Au3B2 (Imma)

This crystal was modelled from Ir3B2 (Imma; itself a constructed crystal) by replacing Ir by Au.

Structure relaxed by r2SCAN in the program VASP. Relaxed separately: PBEsol (VASP) and the machine-learned potential PET-OMat-S.

Computing times, on virtual CPUs of a shared Intel Xeon server
Method | k-points | One run
r2SCAN (VASP) | 11×11×11 | not given
r2SCAN (GPAW) | 11×11×11 | 47 min on 8 CPUs
PBEsol (VASP) | 11×11×11 | not given
PET-OMat-S | n/a | under 1 s on 1 CPU
One run is the wall time to compute the 10-atom cell from scratch, at fixed geometry with those k-points, plus any analysis of its bands, orbitals and charges, which differs between methods.

A machine-learned potential finds that this structure, once disturbed, distorts and gains at least 93 meV per atom. The density of states is a broadened average over interpolated bands, and can be 20% or more from the value at the Fermi level itself.

The crystal is orthorhombic (Imma). Its primitive cell in extended XYZ format, in Å:
10
Lattice="0 0 3.2176 0 5.6076 0 -7.9545 -2.8038 -1.6088" pbc="T T T"
B -1.01 1.402 1.609
B -6.944 1.402 0
B -1.974 4.206 0
B -5.981 -1.402 1.609
Au 0 2.804 0
Au 0 0 0
Au -2.715 -0.009 1.609
Au -5.239 2.813 0
Au -2.715 2.813 1.609
Au -5.239 -0.009 0

Method | Formation energy (eV/atom) | Volume per atom (Å³) | Density of states at E_F (states/eV per atom)
r2SCAN | 0.679 | 14.35 | 0.31
PBEsol | 0.615 | 13.92 | 0.34
PET-OMat-S | 0.635 | 14.53 | n/a

It has no band gap in r2SCAN, and the states at the Fermi level are mainly Au d and Au p.

At 0 K, PET-OMat-S finds it unstable against strain. In r2SCAN it is unstable against its elements.